Relaxed structures from a DFT study of As on N's site at the threading mixed (a+c) dislocation in GaN (P63mc)

They can include metastable forms and reference structures, such as a clean host or a free molecule. Learned potentials proposed many of the starting structures, and made any amorphous part.

The defect in the dipole's cell (AsGa336N335, charge -1, net moment 1 μB), relaxed in r2SCAN:
672
Lattice="19.2073 -19.3712 2.4399 18.9034 19.3712 -3.2153 0 0 10.3674" pbc="T T T"
N 21.719 9.214 -1.757
N 16.99 11.991 -1.81
N 23.355 11.991 -1.763
N 20.196 11.982 -1.712
Ga 13.699 10.138 -1.579
N 15.665 14.84 -1.58
N 18.823 14.769 -1.561
N 21.974 14.759 -1.583
Ga 28.042 7.446 -1.498
Ga 26.455 10.159 -1.356
N 20.68 17.541 -1.359
N 17.522 17.588 -1.315
Ga 24.915 7.421 -1.194
Ga 16.906 10.117 -1.248
Ga 23.307 10.155 -1.158
Ga 15.386 12.95 -1.229
Ga 24.952 12.912 -1.158
Ga 26.62 4.713 -1.13
Ga 18.55 7.351 -1.133
Ga 21.759 7.388 -1.077
Ga 20.125 10.131 -1.119
Ga 18.605 12.9 -1.062
Ga 21.797 12.905 -1.046
Ga 20.33 4.616 -0.921
Ga 23.505 4.65 -0.948
Ga 20.426 15.676 -0.862
Ga 28.592 2.078 -0.809
Ga 17.273 15.708 -0.85
Ga 22.284 1.87 -0.661
Ga 25.439 1.922 -0.727
Ga 32.214 1.273 -0.561
Ga 19.127 1.828 -0.643
Ga 19.139 18.465 -0.625
Ga 30.341 -0.541 -0.503
Ga 35.399 1.04 -0.534
Ga 27.307 -0.777 -0.421
N 7.085 4.632 -0.28
N 32.571 4.79 -0.343
Ga 12.851 0.539 -0.129
Ga 34.175 3.799 -0.071
N 10.36 4.567 -0.117
N 8.854 7.371 -0.09
Ga 29.284 -3.428 -0.017
Ga 9.892 0.841 0.04
N 10.512 10.158 0.026
Ga 3.596 0.925 0.093
Ga 6.751 0.913 0.061
N 12.121 7.305 0.201
Ga 16.775 -3.796 0.304
Ga 5.453 3.695 0.278
Ga 8.662 3.662 0.334
N 29.557 4.796 0.28
N 13.73 4.398 0.404
Ga 7.205 6.46 0.441
N 27.981 7.469 0.442
N 13.742 10.131 0.401
Ga 11.933 3.573 0.556
Ga 10.427 6.406 0.624
N 15.337 7.27 0.59
N 26.409 10.182 0.588
Ga 31.322 -6.403 0.674
N 12.201 -4.775 0.731
Ga 31.192 4.075 0.743
N 16.927 10.123 0.72
N 15.404 12.97 0.743
Ga 15.39 -6.586 0.832
N 26.594 4.689 0.812
N 18.567 7.333 0.831
N 24.893 7.418 0.752
Ga 12.08 9.191 0.833
N 20.123 10.137 0.838
N 23.284 10.167 0.792
N 24.905 12.946 0.79
N 10.644 -7.441 0.895
N 17.123 4.503 0.919
Ga 29.606 6.601 0.898
N 21.76 7.378 0.877
N 18.594 12.922 0.9
N 21.766 12.93 0.908
N 20.354 4.585 1.039
N 23.515 4.628 1.003
Ga 13.677 6.285 1.011
Ga 13.84 -9.271 1.082
N 28.64 2.005 1.144
Ga 28.02 9.27 1.073
Ga 13.747 11.989 1.059
N 17.194 15.743 1.105
N 20.368 15.714 1.092
Ga 13.84 -4.059 1.186
N 33.61 -1.551 1.207
N 25.47 1.886 1.231
Ga 15.288 9.158 1.196
N 7.559 -7.392 1.254
Ga 12.275 -6.586 1.342
N 9.236 -4.671 1.282
N 15.999 1.642 1.338
N 19.152 1.785 1.315
N 22.311 1.84 1.296
Ga 26.503 6.529 1.319
N 19.083 18.506 1.328
N 30.321 -0.541 1.426
N 35.404 1.077 1.423
N 32.244 1.348 1.379
Ga 28.197 3.832 1.406
Ga 16.954 6.397 1.404
Ga 18.515 9.201 1.426
Ga 24.883 9.246 1.356
Ga 16.951 11.983 1.414
Ga 10.692 -9.243 1.512
N 6.187 -4.612 1.525
Ga 33.345 -3.44 1.475
N 27.321 -0.822 1.526
Ga 23.37 6.481 1.521
Ga 21.721 9.226 1.474
Ga 20.173 11.978 1.515
Ga 23.352 11.99 1.471
N 11.207 -1.989 1.569
N 21.048 -0.958 1.623
N 24.198 -0.915 1.568
Ga 15.587 3.517 1.569
Ga 20.188 6.453 1.551
Ga 21.937 14.747 1.647
Ga 15.519 14.811 1.593
N 8.076 -1.853 1.703
N 14.755 -1.366 1.695
N 17.881 -1.051 1.702
Ga 18.8 3.656 1.731
Ga 25.129 3.739 1.667
Ga 18.755 14.749 1.662
Ga 9.17 -6.508 1.795
N 26.119 -3.67 1.85
N 4.928 -1.832 1.799
N 12.83 0.567 1.8
Ga 21.988 3.702 1.753
Ga 10.837 -3.825 1.86
N 22.965 -3.707 1.878
N 29.274 -3.514 1.915
Ga 35.236 -0.793 1.9
Ga 27.13 1.045 1.946
N 34.146 3.878 1.863
Ga 20.638 17.521 1.869
Ga 17.476 17.551 1.916
N 19.834 -3.745 1.987
Ga 32.135 -0.582 1.971
N 3.617 0.945 2.047
N 6.773 0.938 2.015
N 9.906 0.88 1.99
Ga 20.787 0.915 2.049
Ga 23.947 0.955 2.002
Ga 30.348 1.436 2.024
N 23.081 -14.724 2.139
N 24.784 -6.469 2.096
Ga 17.655 0.836 2.086
N 19.92 -14.705 2.222
N 24.823 -11.978 2.236
N 23.255 -9.232 2.228
N 21.598 -6.489 2.15
N 28.029 -6.433 2.195
N 16.75 -3.88 2.24
Ga 7.786 -3.71 2.157
Ga 28.996 -1.662 2.237
Ga 14.65 0.58 2.24
Ga 33.86 2.024 2.188
N 5.473 3.713 2.235
N 21.631 -11.978 2.271
N 20.082 -9.247 2.348
N 26.47 -9.218 2.264
Ga 4.667 -3.691 2.296
Ga 22.68 -1.837 2.327
Ga 25.838 -1.79 2.279
N 8.691 3.693 2.296
N 16.793 -14.646 2.425
N 18.474 -11.964 2.447
N 18.457 -6.537 2.356
Ga 19.529 -1.88 2.409
Ga 12.879 -1.4 2.405
Ga 9.718 -1.003 2.397
N 7.214 6.464 2.399
Ga 16.379 -2.033 2.52
Ga 3.385 -0.919 2.54
Ga 6.544 -0.93 2.479
N 11.966 3.594 2.513
Ga 19.646 -18.432 2.593
N 16.929 -9.254 2.622
Ga 21.447 -4.624 2.644
Ga 24.591 -4.591 2.577
Ga 27.802 -4.514 2.589
N 31.069 3.775 2.558
N 10.46 6.417 2.591
N 31.378 -6.411 2.658
Ga 11.568 1.701 2.716
Ga 5.229 1.849 2.738
Ga 8.396 1.816 2.737
Ga 21.491 -15.676 2.756
N 15.333 -11.932 2.773
Ga 23.215 -7.376 2.796
Ga 26.417 -7.34 2.814
N 15.33 -6.558 2.77
Ga 18.364 -4.684 2.838
Ga 2.071 1.854 2.782
N 29.543 6.541 2.835
N 12.111 9.175 2.809
Ga 18.36 -15.648 2.886
Ga 23.222 -12.907 2.854
Ga 21.688 -10.152 2.925
Ga 24.862 -10.132 2.877
Ga 20.072 -7.411 2.93
Ga 7.099 4.601 2.944
Ga 32.674 4.692 2.905
Ga 20.066 -12.908 2.958
Ga 28.069 -10.135 2.986
N 13.782 -9.239 3.021
Ga 29.648 -7.316 3.036
N 13.718 -3.774 3.004
N 13.739 6.291 2.989
N 27.97 9.241 3.014
N 13.73 12.035 3.018
Ga 18.545 -10.159 3.122
Ga 10.363 4.527 3.097
Ga 8.829 7.344 3.13
Ga 16.939 -12.877 3.204
N 12.201 -11.894 3.217
Ga 16.957 -7.439 3.231
N 15.316 9.166 3.169
N 12.211 -6.527 3.281
Ga 15.306 -4.72 3.324
N 28.099 3.74 3.345
N 26.447 6.486 3.262
N 24.855 9.23 3.302
Ga 10.43 10.102 3.259
Ga 31.517 -4.605 3.411
N 33.175 -3.55 3.428
N 16.981 6.381 3.37
Ga 12.079 7.289 3.412
N 18.527 9.203 3.388
N 21.715 9.216 3.427
N 16.96 12.013 3.382
N 23.35 11.993 3.421
Ga 15.409 -10.141 3.46
N 10.635 -9.208 3.452
N 15.537 3.521 3.512
Ga 29.698 4.744 3.526
N 20.178 6.432 3.508
N 23.336 6.451 3.471
N 20.185 11.987 3.473
Ga 13.829 -12.799 3.62
N 25.063 3.686 3.613
Ga 13.761 4.419 3.639
Ga 13.678 10.155 3.628
N 18.789 14.776 3.617
N 21.961 14.762 3.599
N 15.545 14.906 3.568
Ga 13.835 -7.446 3.677
N 9.108 -6.464 3.738
N 18.761 3.625 3.69
N 21.938 3.661 3.707
Ga 28.041 7.445 3.686
N 10.737 -3.738 3.794
N 35.146 -0.806 3.843
Ga 15.297 7.292 3.803
Ga 26.453 10.159 3.827
N 20.672 17.544 3.823
Ga 12.263 -10.109 3.884
N 32.109 -0.606 3.908
N 27.067 0.986 3.906
Ga 16.894 10.131 3.936
N 17.511 17.594 3.869
Ga 12.35 -4.729 3.978
N 17.606 0.794 4.035
N 20.732 0.867 4.002
N 23.883 0.905 3.958
N 30.288 1.319 3.964
Ga 24.914 7.421 3.99
Ga 23.305 10.156 4.026
Ga 24.949 12.913 4.025
Ga 15.352 13.004 3.955
Ga 10.709 -7.419 4.141
N 7.715 -3.658 4.102
N 33.848 2.086 4.135
Ga 17.079 4.559 4.133
Ga 26.619 4.711 4.054
Ga 18.546 7.357 4.051
Ga 21.757 7.389 4.106
Ga 20.12 10.135 4.064
Ga 18.593 12.908 4.126
Ga 21.791 12.907 4.138
N 4.607 -3.649 4.246
N 25.773 -1.841 4.238
N 28.924 -1.738 4.199
N 14.612 0.551 4.173
Ga 23.505 4.649 4.236
N 22.619 -1.887 4.281
N 12.822 -1.324 4.34
Ga 20.328 4.618 4.263
Ga 17.226 15.715 4.318
Ga 20.41 15.679 4.318
N 19.473 -1.935 4.363
Ga 33.498 -1.745 4.416
N 6.484 -0.882 4.433
N 9.656 -0.95 4.356
Ga 28.593 2.071 4.377
N 19.662 -18.407 4.55
Ga 7.583 -7.39 4.496
Ga 9.264 -4.694 4.527
N 24.517 -4.638 4.533
N 27.657 -4.607 4.544
N 16.373 -2.114 4.47
N 3.329 -0.876 4.493
Ga 19.126 1.83 4.54
Ga 22.283 1.871 4.523
Ga 25.44 1.917 4.457
N 21.377 -4.671 4.594
Ga 35.358 0.988 4.643
Ga 32.207 1.239 4.622
Ga 15.977 1.722 4.56
Ga 19.133 18.466 4.562
N 21.503 -15.656 4.709
N 23.173 -7.402 4.749
Ga 30.314 -0.558 4.69
N 11.504 1.787 4.673
N 2.02 1.894 4.734
N 5.185 1.891 4.692
N 8.356 1.865 4.692
N 18.358 -15.62 4.834
N 23.223 -12.898 4.807
N 24.85 -10.142 4.834
N 26.38 -7.38 4.776
N 18.277 -4.745 4.781
Ga 6.173 -4.625 4.761
Ga 11.153 -2.074 4.804
Ga 24.175 -0.883 4.797
Ga 27.303 -0.801 4.759
N 32.574 4.785 4.84
N 20.052 -12.896 4.907
N 21.662 -10.157 4.875
N 28.058 -10.176 4.949
N 20.015 -7.436 4.876
Ga 8.042 -1.884 4.931
Ga 14.726 -1.282 4.934
Ga 17.862 -0.989 4.925
Ga 21.026 -0.92 4.851
N 7.083 4.631 4.905
N 29.579 -7.455 4.982
Ga 4.893 -1.852 5.028
N 16.907 -12.856 5.145
N 18.504 -10.163 5.066
N 30.719 -4.718 5.073
Ga 22.934 -3.676 5.11
Ga 26.069 -3.64 5.084
Ga 29.159 -3.549 5.07
Ga 12.849 0.54 5.055
Ga 34.172 3.781 5.11
N 10.36 4.57 5.067
N 8.851 7.372 5.097
N 16.883 -7.473 5.173
Ga 19.819 -3.707 5.222
Ga 9.891 0.842 5.224
Ga 6.747 0.913 5.245
N 10.492 10.167 5.228
Ga 18.132 -17.477 5.316
Ga 24.756 -6.442 5.321
N 15.183 -4.814 5.261
Ga 3.588 0.923 5.277
Ga 23.112 -14.752 5.369
N 15.35 -10.159 5.4
Ga 21.593 -6.464 5.382
Ga 27.96 -6.407 5.405
N 12.121 7.317 5.386
Ga 19.966 -14.745 5.46
Ga 21.657 -11.99 5.505
Ga 24.829 -11.987 5.463
Ga 23.256 -9.222 5.459
Ga 26.446 -9.214 5.486
Ga 16.77 -3.796 5.489
Ga 5.45 3.694 5.462
Ga 8.661 3.664 5.518
N 29.558 4.795 5.463
N 13.762 -12.836 5.559
Ga 20.107 -9.239 5.586
N 13.757 -7.482 5.616
Ga 18.477 -6.51 5.598
N 13.729 4.405 5.589
Ga 7.203 6.46 5.627
N 27.982 7.468 5.626
N 13.718 10.207 5.595
Ga 16.863 -14.7 5.666
Ga 18.524 -11.984 5.687
Ga 31.146 -6.56 5.73
Ga 11.933 3.577 5.741
N 12.199 -10.138 5.823
Ga 10.428 6.413 5.808
N 15.328 7.292 5.774
N 26.41 10.181 5.771
Ga 16.976 -9.266 5.865
N 12.199 -4.775 5.915
Ga 31.194 4.075 5.923
N 24.893 7.417 5.935
N 16.923 10.133 5.901
N 15.399 13.021 5.926
Ga 15.399 -11.97 6.015
Ga 15.387 -6.586 6.016
N 26.594 4.689 5.995
N 18.565 7.337 6.013
Ga 12.078 9.215 6.015
N 20.123 10.134 6.021
N 23.285 10.165 5.975
N 24.907 12.944 5.974
N 10.642 -7.44 6.079
N 17.12 4.51 6.103
Ga 29.607 6.6 6.081
N 21.759 7.377 6.06
N 18.598 12.922 6.086
N 21.77 12.928 6.092
N 20.353 4.587 6.222
N 23.514 4.627 6.187
Ga 13.675 6.295 6.195
Ga 13.655 12.146 6.218
Ga 13.839 -9.271 6.266
N 28.644 2.006 6.329
Ga 28.02 9.269 6.257
N 20.41 15.717 6.271
N 17.307 15.757 6.273
N 7.557 -7.391 6.438
Ga 13.838 -4.059 6.371
N 33.578 -1.598 6.362
N 25.47 1.886 6.413
Ga 15.27 9.194 6.374
Ga 12.27 -11.934 6.461
Ga 12.273 -6.586 6.526
N 9.234 -4.67 6.466
N 15.998 1.644 6.522
N 19.151 1.787 6.499
N 22.311 1.841 6.479
Ga 26.503 6.529 6.502
Ga 24.883 9.245 6.539
N 19.115 18.518 6.514
N 30.322 -0.541 6.616
N 35.392 1.076 6.593
N 32.244 1.349 6.558
Ga 28.198 3.834 6.589
Ga 16.949 6.407 6.586
Ga 18.51 9.205 6.609
Ga 16.937 11.989 6.588
Ga 10.691 -9.243 6.695
N 6.182 -4.611 6.708
N 27.318 -0.823 6.704
Ga 20.186 6.454 6.734
Ga 23.369 6.481 6.705
Ga 21.721 9.224 6.658
Ga 20.174 11.973 6.698
Ga 23.354 11.987 6.654
N 11.206 -1.988 6.753
N 21.047 -0.958 6.807
N 24.197 -0.914 6.751
Ga 15.587 3.52 6.753
Ga 25.129 3.739 6.85
Ga 18.816 14.749 6.844
Ga 21.961 14.744 6.831
Ga 15.675 14.827 6.831
N 8.074 -1.852 6.886
N 14.754 -1.365 6.879
N 17.881 -1.051 6.886
Ga 18.799 3.658 6.915
Ga 21.987 3.703 6.936
Ga 9.168 -6.508 6.979
Ga 10.835 -3.824 7.043
N 26.125 -3.664 7.045
N 29.225 -3.492 7.024
Ga 33.27 -3.429 6.974
N 4.924 -1.831 6.982
N 12.829 0.569 6.984
N 34.146 3.878 7.044
Ga 31.05 -4.264 7.068
N 22.965 -3.706 7.064
Ga 35.212 -0.8 7.062
Ga 27.13 1.049 7.126
Ga 20.658 17.522 7.052
Ga 17.507 17.565 7.087
N 19.834 -3.745 7.171
Ga 32.14 -0.584 7.156
N 3.615 0.947 7.231
N 6.772 0.939 7.198
N 9.905 0.881 7.174
Ga 20.787 0.916 7.232
Ga 23.947 0.956 7.186
Ga 30.357 1.45 7.213
N 18.072 -17.444 7.266
N 23.077 -14.726 7.323
N 21.595 -6.489 7.334
N 24.777 -6.467 7.279
Ga 7.783 -3.709 7.34
Ga 17.655 0.837 7.269
N 19.911 -14.715 7.407
N 24.821 -11.979 7.421
N 23.252 -9.232 7.413
N 26.466 -9.216 7.448
N 28.006 -6.413 7.373
N 16.75 -3.88 7.424
Ga 28.983 -1.63 7.419
Ga 14.65 0.581 7.424
Ga 33.86 2.024 7.374
N 5.475 3.718 7.419
N 21.627 -11.982 7.455
N 20.08 -9.249 7.532
N 18.455 -6.538 7.54
Ga 4.661 -3.69 7.478
Ga 22.68 -1.835 7.512
Ga 25.835 -1.784 7.469
N 8.691 3.696 7.48
N 16.787 -14.655 7.608
N 18.472 -11.968 7.631
Ga 19.53 -1.879 7.593
Ga 12.878 -1.399 7.589
Ga 9.716 -1.002 7.58
N 7.224 6.477 7.585
N 31.239 -6.333 7.669
Ga 16.379 -2.033 7.704
Ga 3.381 -0.918 7.723
Ga 6.542 -0.929 7.662
N 11.966 3.595 7.698
N 31.07 3.777 7.738
Ga 19.632 -18.441 7.779
N 16.929 -9.256 7.806
Ga 21.447 -4.624 7.829
Ga 24.593 -4.589 7.763
Ga 27.795 -4.513 7.8
N 10.463 6.422 7.774
Ga 21.486 -15.679 7.94
Ga 11.567 1.702 7.899
Ga 8.395 1.818 7.92
Ga 5.229 1.852 7.921
Ga 23.22 -12.909 8.038
N 15.334 -11.935 7.956
Ga 23.212 -7.376 7.98
Ga 26.412 -7.336 7.997
N 15.329 -6.559 7.954
Ga 18.364 -4.684 8.022
Ga 2.069 1.856 7.965
N 29.544 6.542 8.019
N 12.125 9.178 7.988
Ga 18.348 -15.666 8.068
Ga 20.062 -12.914 8.142
Ga 21.686 -10.154 8.109
Ga 24.86 -10.131 8.062
Ga 20.071 -7.412 8.113
Ga 7.102 4.61 8.128
Ga 32.676 4.691 8.088
Ga 28.064 -10.131 8.179
N 13.782 -9.241 8.205
Ga 29.657 -7.276 8.222
N 13.719 -3.775 8.188
N 13.74 6.29 8.173
N 27.971 9.241 8.197
N 13.783 12.006 8.214
Ga 18.544 -10.163 8.305
Ga 10.363 4.53 8.279
Ga 8.842 7.366 8.313
N 15.334 9.151 8.345
Ga 16.937 -12.885 8.387
N 12.203 -11.896 8.401
Ga 16.957 -7.44 8.415
N 26.448 6.487 8.446
Ga 10.476 10.164 8.428
N 12.212 -6.528 8.465
Ga 15.307 -4.721 8.508
N 28.1 3.745 8.527
N 24.857 9.23 8.486
Ga 15.409 -10.144 8.643
N 10.636 -9.209 8.636
N 16.986 6.375 8.552
Ga 12.08 7.293 8.593
N 18.537 9.194 8.57
N 15.538 3.52 8.696
Ga 29.7 4.745 8.71
N 20.181 6.428 8.691
N 23.337 6.45 8.655
Ga 13.831 -12.803 8.804
N 33.593 -3.294 8.846
N 25.063 3.69 8.796
Ga 13.76 4.418 8.821
Ga 13.835 -7.447 8.86
N 9.109 -6.465 8.922
N 18.763 3.623 8.873
N 21.939 3.66 8.89
N 10.74 -3.739 8.977
N 35.24 -0.705 9.01
Ga 15.303 7.285 8.983
Ga 12.264 -10.111 9.067
N 32.148 -0.555 9.091
N 23.885 0.906 9.142
N 27.062 1.001 9.084
Ga 12.352 -4.73 9.161
N 17.608 0.793 9.219
N 20.734 0.866 9.185
N 30.295 1.343 9.151
Ga 10.71 -7.421 9.324
N 7.721 -3.659 9.285
N 33.864 2.109 9.326
Ga 17.081 4.556 9.316
N 4.622 -3.648 9.427
N 25.787 -1.834 9.424
N 28.922 -1.68 9.368
N 14.613 0.55 9.357
N 19.477 -1.936 9.547
N 22.626 -1.887 9.465
N 12.824 -1.325 9.523
N 9.659 -0.95 9.539
Ga 33.623 -1.582 9.631
N 6.49 -0.881 9.616
N 19.658 -18.407 9.733
Ga 7.585 -7.392 9.679
Ga 9.268 -4.696 9.71
N 24.561 -4.63 9.718
N 16.375 -2.114 9.653
N 3.343 -0.873 9.676
Ga 15.978 1.721 9.744
N 21.393 -4.668 9.779
N 27.798 -4.554 9.759
N 21.504 -15.655 9.893
N 23.189 -7.395 9.934
Ga 6.182 -4.627 9.945
N 11.505 1.786 9.856
N 2.032 1.9 9.917
N 5.19 1.892 9.875
N 8.359 1.865 9.875
N 18.356 -15.621 10.014
N 23.227 -12.893 9.991
N 24.863 -10.13 10.019
N 26.422 -7.353 9.962
N 18.284 -4.744 9.965
Ga 11.156 -2.075 9.987
Ga 21.03 -0.921 10.035
Ga 24.182 -0.883 9.982
N 20.054 -12.895 10.09
N 21.668 -10.153 10.059
N 28.087 -10.138 10.141
N 20.022 -7.433 10.06
Ga 8.046 -1.885 10.114
Ga 14.728 -1.282 10.117
Ga 17.865 -0.99 10.109
N 18.507 -10.162 10.249
N 29.708 -7.334 10.208
As 31.641 -4.151 10.188
Ga 4.903 -1.853 10.211
N 16.908 -12.856 10.328
Ga 22.957 -3.676 10.293
Ga 26.125 -3.632 10.267
N 16.886 -7.472 10.357
N 15.186 -4.814 10.445
Ga 19.829 -3.707 10.405
Ga 18.125 -17.48 10.494
Ga 24.779 -6.436 10.506
Ga 19.965 -14.744 10.642
Ga 23.114 -14.749 10.553
Ga 24.834 -11.979 10.647
N 15.352 -10.159 10.584
Ga 23.264 -9.217 10.642
Ga 21.603 -6.462 10.566
Ga 28.02 -6.381 10.6
N 13.764 -12.837 10.743
Ga 21.66 -11.987 10.688
Ga 26.462 -9.196 10.671
Ga 16.863 -14.701 10.849
Ga 20.11 -9.238 10.769
N 13.759 -7.482 10.8
Ga 18.481 -6.509 10.781
Ga 18.525 -11.983 10.87
N 12.201 -10.137 11.006
Ga 16.978 -9.266 11.048
Ga 15.4 -11.969 11.198
Ga 12.271 -11.934 11.644
N 18.101 -17.413 12.447
